Relaxed structures: NbMn4P2

Films of NbMn4P2 with (100) faces were cut to different thicknesses. Each has the bulk's composition, and bare surfaces. Indices refer to the conventional cell of the ordered crystal (P42/mnm). The in-plane lattice was held at the bulk's, and all atoms relaxed.

NbMn4P2 (P42/mnm), relaxed in PBEsol:
{"group": "P4_2/mnm", "cell": {"a": 6.69, "c": 3.604}, "sites": [["Mn", "8i", 0.0843, 0.3454, 0.5], ["Nb", "2a", 0, 0, 0], ["P", "4f", 0.2162, 0.7838, 0.5]]}

The (100) surface of NbMn4P2 (P42/mnm), 6.7 Å film, spin-polarized, relaxed in PBEsol (doubtful):
14
Lattice="6.6899 0 0 0 3.6035 0 0 0 19.2379" pbc="T T F"
P 4.171 0 6.589
Mn 5.856 1.802 6.774
Mn 1.434 0 7.241
Nb 3.431 1.802 8.227
Mn 5.738 0 8.344
Mn 0.737 1.802 8.774
P 2.048 0 9.499
P 5.393 1.802 9.739
Mn 4.082 0 10.464
Mn 2.393 1.802 10.894
Nb 0.086 0 11.011
Mn 4.778 1.802 11.997
Mn 2.511 0 12.464
P 0.826 1.802 12.648

The (100) surface of NbMn4P2 (P42/mnm), 6.7 Å film, spin-polarized, relaxed in r2SCAN (doubtful):
14
Lattice="6.7121 0 0 0 3.6166 0 0 0 19.2379" pbc="T T F"
Mn 5.838 1.808 6.277
P 4.101 0 6.423
Mn 1.543 0 6.796
Nb 3.505 1.808 8.17
Mn 5.693 0 8.289
Mn 0.762 1.808 8.694
P 2.05 0 9.385
P 5.406 1.808 9.853
Mn 4.118 0 10.544
Mn 2.337 1.808 10.949
Nb 0.149 0 11.068
Mn 4.899 1.808 12.442
P 0.745 1.808 12.815
Mn 2.482 0 12.961

The (100) surface of NbMn4P2 (P42/mnm), 10.0 Å film, spin-polarized, relaxed in PBEsol (doubtful):
21
Lattice="6.6899 0 0 0 3.6035 0 0 0 22.5829" pbc="T T F"
P 4.088 0 6.569
Mn 5.735 1.802 6.797
Mn 1.253 0 7.231
Nb 3.286 1.802 8.169
Mn 5.608 0 8.365
Mn 0.575 1.802 8.793
P 1.832 0 9.485
P 5.297 1.802 9.822
Mn 3.922 0 10.26
Mn 2.287 1.802 10.745
Nb 0 0 11.291
Mn 4.403 1.802 11.837
Mn 2.768 0 12.323
P 1.393 1.802 12.761
P 4.858 0 13.097
Mn 6.115 1.802 13.789
Mn 1.082 0 14.218
Nb 3.404 1.802 14.414
Mn 5.437 0 15.352
Mn 0.955 1.802 15.786
P 2.602 0 16.013

The (100) surface of NbMn4P2 (P42/mnm), 10.0 Å film, spin-polarized, relaxed in r2SCAN (doubtful):
21
Lattice="6.7121 0 0 0 3.6166 0 0 0 22.5829" pbc="T T F"
Mn 5.741 1.808 6.278
P 3.968 0 6.381
Mn 1.378 0 6.86
Nb 3.364 1.808 8.11
Mn 5.591 0 8.251
Mn 0.63 1.808 8.735
P 1.889 0 9.399
P 5.309 1.808 9.831
Mn 3.972 0 10.294
Mn 2.319 1.808 10.702
Nb 0 0 11.291
Mn 4.393 1.808 11.881
Mn 2.74 0 12.289
P 1.404 1.808 12.752
P 4.823 0 13.184
Mn 6.082 1.808 13.847
Mn 1.121 0 14.332
Nb 3.348 1.808 14.473
Mn 5.334 0 15.723
P 2.744 0 16.202
Mn 0.972 1.808 16.305

The (100) surface of NbMn4P2 (P42/mnm), 13.4 Å film, spin-polarized, relaxed in PBEsol (doubtful):
28
Lattice="6.6899 0 0 0 3.6035 0 0 0 25.9279" pbc="T T F"
P 4.149 0 6.564
Mn 5.804 1.802 6.791
Mn 1.332 0 7.224
Nb 3.363 1.802 8.171
Mn 5.674 0 8.358
Mn 0.639 1.802 8.791
P 1.91 0 9.478
P 5.362 1.802 9.829
Mn 4 0 10.286
Mn 2.365 1.802 10.739
Nb 0.067 0 11.25
Mn 4.456 1.802 11.854
Mn 2.848 0 12.355
P 1.515 1.802 12.747
P 4.86 0 13.181
Mn 6.193 1.802 13.572
Mn 1.111 0 14.074
Nb 3.412 1.802 14.678
Mn 5.71 0 15.189
Mn 0.655 1.802 15.642
P 2.017 0 16.098
P 5.255 1.802 16.45
Mn 3.984 0 17.137
Mn 2.329 1.802 17.57
Nb 0.018 0 17.757
Mn 4.677 1.802 18.704
Mn 2.46 0 19.137
P 0.804 1.802 19.364

The (100) surface of NbMn4P2 (P42/mnm), 16.7 Å film, spin-polarized, relaxed in PBEsol (doubtful):
35
Lattice="6.6899 0 0 0 3.6035 0 0 0 29.2729" pbc="T T F"
P 4.077 0 6.561
Mn 5.733 1.802 6.78
Mn 1.26 0 7.227
Nb 3.293 1.802 8.168
Mn 5.608 0 8.355
Mn 0.579 1.802 8.787
P 1.842 0 9.481
P 5.297 1.802 9.82
Mn 3.936 0 10.275
Mn 2.292 1.802 10.739
Nb 0.002 0 11.253
Mn 4.389 1.802 11.848
Mn 2.788 0 12.342
P 1.441 1.802 12.747
P 4.795 0 13.188
Mn 6.113 1.802 13.601
Mn 1.036 0 14.071
Nb 3.345 1.802 14.636
Mn 5.654 0 15.201
Mn 0.577 1.802 15.672
P 1.895 0 16.085
P 5.249 1.802 16.526
Mn 3.902 0 16.931
Mn 2.301 1.802 17.425
Nb 6.688 0 18.02
Mn 4.398 1.802 18.534
Mn 2.754 0 18.998
P 1.393 1.802 19.453
P 4.848 0 19.792
Mn 6.111 1.802 20.486
Mn 1.082 0 20.918
Nb 3.397 1.802 21.105
Mn 5.43 0 22.046
Mn 0.957 1.802 22.493
P 2.613 0 22.712
